Relaxed crystal structures

LuNbN2 (P63/mmc), relaxed in rev-vdW-DF2:
{"group": "P6_3/mmc", "cell": {"a": 3.144, "c": 10.875}, "sites": [["Lu", "2a", 0, 0, 0], ["Nb", "2c", "1/3", "2/3", 0.25], ["N", "4f", "1/3", "2/3", 0.629]]}

Ba3InN (C2/m), relaxed in rev-vdW-DF2:
{"group": "C2/m", "cell": {"a": 12.97, "b": 8.037, "c": 6.787, "beta": 99.71}, "sites": [["Ba", "4i", 0.1581, 0, 0.311], ["Ba", "8j", 0.0853, 0.2256, 0.7819], ["In", "4i", 0.3584, 0, 0.7659], ["N", "2a", 0, 0, 0], ["N", "2c", 0, 0, 0.5]]}

Ba3InN (Imma), relaxed in rev-vdW-DF2:
{"group": "Imma", "cell": {"a": 7.806, "b": 11.068, "c": 7.821}, "sites": [["Ba", "4e", 0, 0.25, 0.0185], ["Ba", "8g", 0.25, 0.5093, 0.25], ["In", "4e", 0, 0.25, 0.4996], ["N", "4a", 0, 0, 0]]}

MgZrN2 (I41/amd), relaxed in rev-vdW-DF2:
{"group": "I4_1/amd", "origin": 2, "cell": {"a": 4.462, "c": 9.189}, "sites": [["Mg", "4a", 0, 0.75, 0.125], ["Zr", "4b", 0, 0.25, 0.375], ["N", "8e", 0, 0.25, 0.1341]]}

MgHfN2 (I41/amd), relaxed in rev-vdW-DF2:
{"group": "I4_1/amd", "origin": 2, "cell": {"a": 4.429, "c": 9.132}, "sites": [["Mg", "4a", 0, 0.75, 0.125], ["Hf", "4b", 0, 0.25, 0.375], ["N", "8e", 0, 0.25, 0.1346]]}

MgIn2N2 (R-3m), relaxed in rev-vdW-DF2:
{"group": "R-3m", "cell": {"a": 3.316, "c": 23.162}, "sites": [["Mg", "3a", 0, 0, 0], ["In", "6c", 0, 0, 0.4393], ["N", "6c", 0, 0, 0.2773]]}
